Relaxed surfaces of MnRhBi3 (Cmmm)

Miller indices refer to the conventional cell with roughly a = 9.0 Å, b = 13.7 Å, c = 4.2 Å. A slab's termination, or an adsorbate's site, needn't be the most stable one. Unless it was free, the lattice is the bulk crystal's, which may come from another functional.

A (010) slab (24 Bi, 8 Mn and 8 Rh atoms), relaxed in r2SCAN+rVV10:
40
Lattice="8.213 0 0 0 8.857 0 0 0 25.7139" pbc="T T F"
Bi 4.103 0 7.276
Bi 8.209 0 7.276
Bi 2.059 2.696 7.753
Bi 6.165 2.696 7.753
Bi 2.059 6.161 7.753
Bi 6.165 6.161 7.753
Mn 4.073 4.429 9.395
Mn 8.179 4.429 9.395
Mn 2.047 0 9.475
Mn 6.153 0 9.475
Rh 0.01 1.761 9.455
Rh 4.117 1.761 9.455
Rh 0.01 7.096 9.455
Rh 4.117 7.096 9.455
Bi 2.061 2.738 11.107
Bi 6.168 2.738 11.107
Bi 2.061 6.119 11.107
Bi 6.168 6.119 11.107
Bi 4.106 0 11.647
Bi 8.212 0 11.647
Bi 4.106 4.429 14.067
Bi 8.212 4.429 14.067
Bi 2.061 1.691 14.607
Bi 6.168 1.691 14.607
Bi 2.061 7.166 14.607
Bi 6.168 7.166 14.607
Mn 2.047 4.429 16.239
Mn 6.153 4.429 16.239
Mn 4.073 0 16.319
Mn 8.179 0 16.319
Rh 0.01 2.667 16.259
Rh 4.117 2.667 16.259
Rh 0.01 6.19 16.259
Rh 4.117 6.19 16.259
Bi 2.059 1.733 17.961
Bi 6.165 1.733 17.961
Bi 2.059 7.124 17.961
Bi 6.165 7.124 17.961
Bi 4.103 4.429 18.438
Bi 8.209 4.429 18.438
